Relaxed structures from a DFT study of gaseous SnBrI; name: bromoiodotin

They can include metastable forms and fragments. An ion may have rearranged or come apart. Learned potentials proposed many of the starting structures.

The neutral form of SnBrI (1 Br, 1 I and 1 Sn atoms, singlet), relaxed in ωB97X-D3(BJ):
3
pbc="F F F"
Sn -0.793 0.566 -0.563
Br -0.674 -1.877 -0.08
I 1.467 1.312 0.643

The cation of SnBrI (1 Br, 1 I and 1 Sn atoms, charge +1, doublet), relaxed in ωB97X-D3(BJ):
3
pbc="F F F"
Sn -1.029 0.729 -0.702
Br -0.339 -1.583 0.055
I 1.369 0.854 0.647

The anion of SnBrI (1 Br, 1 I and 1 Sn atoms, charge -1, doublet), relaxed in ωB97X-D3(BJ):
3
pbc="F F F"
Sn -0.391 0.457 -1.034
Br -1.67 0.154 1.233
I 2.061 -0.611 -0.2
